Relaxed crystal structures

Nb13Rh3 (Amm2), relaxed in r2SCAN:
{"group": "Amm2", "cell": {"a": 6.544, "b": 9.204, "c": 9.125}, "sites": [["Nb", "2a", 0, 0, 0], ["Nb", "2a", 0, 0, 0.4927], ["Nb", "2b", 0.5, 0, 0.497], ["Nb", "4c", 0.251, 0, 0.7454], ["Nb", "4d", 0, 0.2493, 0.7461], ["Nb", "4e", 0.5, 0.24, 0.2432], ["Nb", "8f", 0.2515, 0.2468, 0.9969], ["Rh", "2b", 0.5, 0, 0.9799], ["Rh", "4c", 0.2464, 0, 0.2524]]}

Mg5Rh3 (I4/mmm), relaxed in r2SCAN:
{"group": "I4/mmm", "cell": {"a": 4.46, "c": 12.753}, "sites": [["Mg", "2a", 0, 0, 0], ["Mg", "8g", 0, 0.5, 0.1362], ["Rh", "2b", 0, 0, 0.5], ["Rh", "4e", 0, 0, 0.2483]]}

HeMg6Nb2Rh8 (Fmmm), no spin, relaxed in r2SCAN:
{"group": "Fmmm", "cell": {"a": 6.398, "b": 8.931, "c": 17.529}, "sites": [["He", "4a", 0, 0, 0], ["Mg", "8h", 0, 0.2554, 0], ["Mg", "8i", 0, 0, 0.1286], ["Mg", "8i", 0, 0, 0.3736], ["Nb", "8c", 0, 0.25, 0.25], ["Rh", "8g", 0.2816, 0, 0], ["Rh", "8d", 0.25, 0, 0.25], ["Rh", "16j", 0.25, 0.25, 0.1321]]}

Nb4Rh (R-3m), relaxed in r2SCAN:
{"group": "R-3m", "cell": {"a": 4.609, "c": 13.915}, "sites": [["Nb", "6c", 0, 0, 0.1979], ["Nb", "6c", 0, 0, 0.3999], ["Rh", "3a", 0, 0, 0]]}
